Relaxed surfaces of ScHf7N10 (Pm)

Miller indices refer to the conventional cell with roughly a = 7.1 Å, b = 4.5 Å, c = 7.1 Å, beta = 90.0°. A slab's termination, or an adsorbate's site, needn't be the most stable one. Unless it was free, the lattice is the bulk crystal's, which may come from another functional.

A (010) slab (14 Hf, 20 N and 2 Sc atoms), relaxed in RPBE with the first 18 atoms held:
36
Lattice="7.2743 0 0 0.0312 7.3556 0 0 0 21.6052" pbc="T T F"
N 7.262 0.063 6.095
Hf 5.123 0.77 6.348
N 2.819 1.26 6.299
Hf 0.75 2.113 6.345
N 6.04 2.91 6.291
N 1.275 4.564 6.307
N 4.476 6.132 6.275
Hf 6.519 5.156 6.356
Hf 2.234 6.562 6.352
N 4.967 0.891 8.452
Hf 2.917 1.579 8.452
N 0.828 2.353 8.452
Hf 5.702 2.972 8.452
N 3.626 3.616 8.452
Hf 1.591 4.407 8.452
N 6.49 4.987 8.452
Sc 4.401 5.805 8.452
N 2.348 6.484 8.452
N 0.032 7.353 10.631
Hf 5.176 0.719 10.689
N 2.824 1.33 10.709
Hf 0.71 2.049 10.679
N 5.937 2.868 10.696
N 1.372 4.511 10.702
Hf 6.552 5.278 10.696
N 4.504 6.045 10.689
Hf 2.164 6.598 10.692
N 4.905 0.874 12.809
Hf 2.876 1.509 12.818
N 0.829 2.393 12.799
Hf 5.744 2.933 12.789
Hf 1.533 4.432 12.79
N 6.524 4.915 12.805
N 2.42 6.487 12.808
Sc 4.452 5.902 12.864
N 3.626 3.584 13.097

A (010) slab with H added as an adsorbate (1 H, 14 Hf, 20 N and 2 Sc atoms), relaxed in RPBE with the first 18 atoms held:
37
Lattice="7.2743 0 0 0.0312 7.3556 0 0 0 21.6052" pbc="T T F"
N 7.262 0.063 6.095
Hf 5.123 0.77 6.348
N 2.819 1.26 6.299
Hf 0.75 2.113 6.345
N 6.04 2.91 6.291
N 1.275 4.564 6.307
N 4.476 6.132 6.275
Hf 6.519 5.156 6.356
Hf 2.234 6.562 6.352
N 4.967 0.891 8.452
Hf 2.917 1.579 8.452
N 0.828 2.353 8.452
Hf 5.702 2.972 8.452
N 3.626 3.616 8.452
Hf 1.591 4.407 8.452
N 6.49 4.987 8.452
Sc 4.401 5.805 8.452
N 2.348 6.484 8.452
Hf 0.721 2.051 10.638
Hf 2.144 6.599 10.645
N 0.032 7.354 10.611
Hf 5.17 0.731 10.663
N 2.836 1.343 10.736
N 5.935 2.881 10.723
N 1.381 4.502 10.728
Hf 6.545 5.285 10.661
N 4.501 6.038 10.716
N 4.888 0.872 12.836
Hf 2.826 1.359 12.811
N 0.783 2.416 12.839
Hf 5.899 2.875 12.791
Hf 1.428 4.489 12.787
N 6.56 4.919 12.834
N 2.42 6.565 12.842
Sc 4.49 5.977 12.859
N 3.625 3.639 13.359
H 3.638 3.651 14.399

A (010) slab with H added as an adsorbate (1 H, 14 Hf, 20 N and 2 Sc atoms), relaxed in RPBE with the first 18 atoms held:
37
Lattice="7.2743 0 0 0.0312 7.3556 0 0 0 21.6052" pbc="T T F"
N 3.625 3.587 6.058
N 4.896 0.884 6.321
Hf 2.87 1.503 6.323
N 0.836 2.402 6.334
Hf 1.53 4.437 6.349
N 6.521 4.916 6.333
Sc 4.458 5.914 6.275
N 2.425 6.489 6.323
Hf 5.735 2.943 6.35
N 7.271 0.005 8.452
Hf 5.157 0.739 8.452
N 2.814 1.302 8.452
Hf 0.71 2.05 8.452
N 5.963 2.851 8.452
N 1.346 4.532 8.452
Hf 6.563 5.291 8.452
N 4.5 6.069 8.452
Hf 2.178 6.588 8.452
Hf 2.904 1.564 10.643
Hf 5.684 2.965 10.632
N 3.629 3.624 10.617
Hf 1.632 4.401 10.636
Sc 4.405 5.815 10.636
N 0.809 2.321 10.744
N 6.481 5.018 10.74
N 4.993 0.86 10.76
N 2.325 6.517 10.753
Hf 5.012 0.828 12.814
Hf 0.827 2.303 12.804
Hf 6.455 5.062 12.793
Hf 2.314 6.52 12.803
N 2.852 1.248 12.881
N 6.034 2.918 12.868
N 1.258 4.471 12.868
N 4.452 6.127 12.902
N 7.269 0.024 13.339
H 7.272 0.022 14.378

A (010) slab with H added as an adsorbate (1 H, 14 Hf, 20 N and 2 Sc atoms), relaxed in RPBE with the first 18 atoms held:
37
Lattice="7.2743 0 0 0.0312 7.3556 0 0 0 21.6052" pbc="T T F"
N 7.262 0.063 6.095
Hf 5.123 0.77 6.348
N 2.819 1.26 6.299
Hf 0.75 2.113 6.345
N 6.04 2.91 6.291
N 1.275 4.564 6.307
N 4.476 6.132 6.275
Hf 6.519 5.156 6.356
Hf 2.234 6.562 6.352
N 4.967 0.891 8.452
Hf 2.917 1.579 8.452
N 0.828 2.353 8.452
Hf 5.702 2.972 8.452
N 3.626 3.616 8.452
Hf 1.591 4.407 8.452
N 6.49 4.987 8.452
Sc 4.401 5.805 8.452
N 2.348 6.484 8.452
N 2.796 1.294 10.632
N 7.263 0.004 10.667
Hf 5.114 0.75 10.735
Hf 0.75 2.018 10.719
N 5.951 2.84 10.689
N 1.348 4.527 10.682
Hf 6.555 5.33 10.698
N 4.499 6.058 10.693
Hf 2.21 6.609 10.734
N 4.885 0.949 12.792
N 0.813 2.416 12.793
Hf 5.8 2.918 12.8
Hf 1.469 4.481 12.798
N 6.532 4.928 12.791
N 2.414 6.371 12.782
Sc 4.408 5.824 12.923
Hf 2.906 1.645 13.139
N 3.657 3.629 13.157
H 2.794 1.191 14.965

A (010) slab with S added as an adsorbate (14 Hf, 20 N, 1 S and 2 Sc atoms), relaxed in RPBE with the first 18 atoms held:
37
Lattice="7.2743 0 0 0.0312 7.3556 0 0 0 21.6052" pbc="T T F"
N 7.262 0.063 6.095
Hf 5.123 0.77 6.348
N 2.819 1.26 6.299
Hf 0.75 2.113 6.345
N 6.04 2.91 6.291
N 1.275 4.564 6.307
N 4.476 6.132 6.275
Hf 6.519 5.156 6.356
Hf 2.234 6.562 6.352
N 4.967 0.891 8.452
Hf 2.917 1.579 8.452
N 0.828 2.353 8.452
Hf 5.702 2.972 8.452
N 3.626 3.616 8.452
Hf 1.591 4.407 8.452
N 6.49 4.987 8.452
Sc 4.401 5.805 8.452
N 2.348 6.484 8.452
N 7.301 7.354 10.625
Hf 5.151 0.726 10.682
N 2.815 1.314 10.71
Hf 0.727 2.044 10.664
N 5.946 2.862 10.696
N 1.362 4.528 10.709
Hf 6.559 5.289 10.683
N 4.499 6.048 10.699
Hf 2.166 6.585 10.691
N 4.881 0.887 12.81
N 0.764 2.413 12.774
Hf 5.851 2.88 12.78
N 6.534 4.919 12.816
N 2.414 6.564 12.831
Hf 2.835 1.391 12.89
N 3.65 3.681 12.856
Hf 1.445 4.46 12.861
Sc 4.468 5.904 12.865
S 3.278 3.445 14.645

A (010) slab with S added as an adsorbate (14 Hf, 20 N, 1 S and 2 Sc atoms), relaxed in RPBE with the first 18 atoms held:
37
Lattice="7.2743 0 0 0.0312 7.3556 0 0 0 21.6052" pbc="T T F"
N 7.262 0.063 6.095
Hf 5.123 0.77 6.348
N 2.819 1.26 6.299
Hf 0.75 2.113 6.345
N 6.04 2.91 6.291
N 1.275 4.564 6.307
N 4.476 6.132 6.275
Hf 6.519 5.156 6.356
Hf 2.234 6.562 6.352
N 4.967 0.891 8.452
Hf 2.917 1.579 8.452
N 0.828 2.353 8.452
Hf 5.702 2.972 8.452
N 3.626 3.616 8.452
Hf 1.591 4.407 8.452
N 6.49 4.987 8.452
Sc 4.401 5.805 8.452
N 2.348 6.484 8.452
N 0.001 0.002 10.622
Hf 5.218 0.708 10.655
N 2.815 1.315 10.696
Hf 0.71 2.092 10.68
N 5.939 2.89 10.721
N 1.369 4.507 10.696
Hf 6.537 5.206 10.696
N 4.516 6.051 10.692
Hf 2.116 6.593 10.668
N 4.913 0.883 12.819
Hf 2.825 1.416 12.792
N 0.906 2.392 12.77
Hf 1.654 4.382 12.846
N 6.511 5.021 12.77
N 2.437 6.535 12.804
Hf 5.654 2.877 12.873
Sc 4.455 5.991 12.876
N 3.641 3.594 13.086
S 6.725 4.746 14.482

A (010) slab with S added as an adsorbate (14 Hf, 20 N, 1 S and 2 Sc atoms), relaxed in RPBE with the first 18 atoms held:
37
Lattice="7.2743 0 0 0.0312 7.3556 0 0 0 21.6052" pbc="T T F"
N 7.262 0.063 6.095
Hf 5.123 0.77 6.348
N 2.819 1.26 6.299
Hf 0.75 2.113 6.345
N 6.04 2.91 6.291
N 1.275 4.564 6.307
N 4.476 6.132 6.275
Hf 6.519 5.156 6.356
Hf 2.234 6.562 6.352
N 4.967 0.891 8.452
Hf 2.917 1.579 8.452
N 0.828 2.353 8.452
Hf 5.702 2.972 8.452
N 3.626 3.616 8.452
Hf 1.591 4.407 8.452
N 6.49 4.987 8.452
Sc 4.401 5.805 8.452
N 2.348 6.484 8.452
N 7.299 7.347 10.624
Hf 5.147 0.723 10.685
N 2.828 1.317 10.694
Hf 0.712 2.003 10.658
N 5.945 2.862 10.683
N 1.367 4.517 10.706
Hf 6.563 5.313 10.672
N 4.482 6.044 10.703
Hf 2.234 6.579 10.691
N 4.916 0.924 12.787
N 0.804 2.407 12.784
Hf 5.777 2.912 12.764
Hf 1.456 4.389 12.805
N 6.514 4.93 12.808
N 2.363 6.524 12.762
Hf 2.915 1.579 12.876
Sc 4.511 5.861 12.944
N 3.612 3.602 13.088
S 2.511 6.732 14.489

A (010) slab with S added as an adsorbate (14 Hf, 20 N, 1 S and 2 Sc atoms), relaxed in RPBE with the first 18 atoms held:
37
Lattice="7.2743 0 0 0.0312 7.3556 0 0 0 21.6052" pbc="T T F"
N 3.625 3.587 6.058
N 4.896 0.884 6.321
Hf 2.87 1.503 6.323
N 0.836 2.402 6.334
Hf 1.53 4.437 6.349
N 6.521 4.916 6.333
Sc 4.458 5.914 6.275
N 2.425 6.489 6.323
Hf 5.735 2.943 6.35
N 7.271 0.005 8.452
Hf 5.157 0.739 8.452
N 2.814 1.302 8.452
Hf 0.71 2.05 8.452
N 5.963 2.851 8.452
N 1.346 4.532 8.452
Hf 6.563 5.291 8.452
N 4.5 6.069 8.452
Hf 2.178 6.588 8.452
N 0.895 2.382 10.578
N 6.447 4.973 10.636
N 4.968 0.84 10.697
Hf 5.693 2.992 10.714
N 3.631 3.601 10.706
Hf 1.584 4.374 10.677
N 2.36 6.514 10.717
Hf 2.854 1.57 10.81
Sc 4.463 5.818 10.753
N 6.102 2.677 12.714
N 1.273 4.56 12.71
Hf 5.337 0.702 12.817
Hf 2.243 6.559 12.834
N 2.646 1.268 12.875
N 4.427 6.099 12.896
Hf 6.527 5.166 13.211
Hf 0.825 2.496 13.297
N 7.209 7.168 13.254
S 7.247 3.781 15.267

A (010) slab (14 Hf, 20 N and 2 Sc atoms), relaxed in RPBE with the first 18 atoms held:
36
Lattice="7.2743 0 0 0.0312 7.3556 0 0 0 21.6052" pbc="T T F"
N 3.625 3.587 6.058
N 4.896 0.884 6.321
Hf 2.87 1.503 6.323
N 0.836 2.402 6.334
Hf 1.53 4.437 6.349
N 6.521 4.916 6.333
Sc 4.458 5.914 6.275
N 2.425 6.489 6.323
Hf 5.735 2.943 6.35
N 7.271 0.005 8.452
Hf 5.157 0.739 8.452
N 2.814 1.302 8.452
Hf 0.71 2.05 8.452
N 5.963 2.851 8.452
N 1.346 4.532 8.452
Hf 6.563 5.291 8.452
N 4.5 6.069 8.452
Hf 2.178 6.588 8.452
N 3.626 3.625 10.628
N 4.981 0.871 10.724
Hf 2.914 1.58 10.675
N 0.818 2.324 10.715
Hf 5.682 2.979 10.662
Hf 1.616 4.399 10.678
N 6.48 5.014 10.714
Sc 4.401 5.824 10.659
N 2.332 6.506 10.723
Hf 5.123 0.772 12.803
N 2.818 1.271 12.831
Hf 0.749 2.116 12.801
N 6.028 2.918 12.83
N 1.276 4.557 12.818
Hf 6.507 5.148 12.785
Hf 2.231 6.563 12.798
N 4.469 6.132 12.863
N 7.26 0.07 13.072
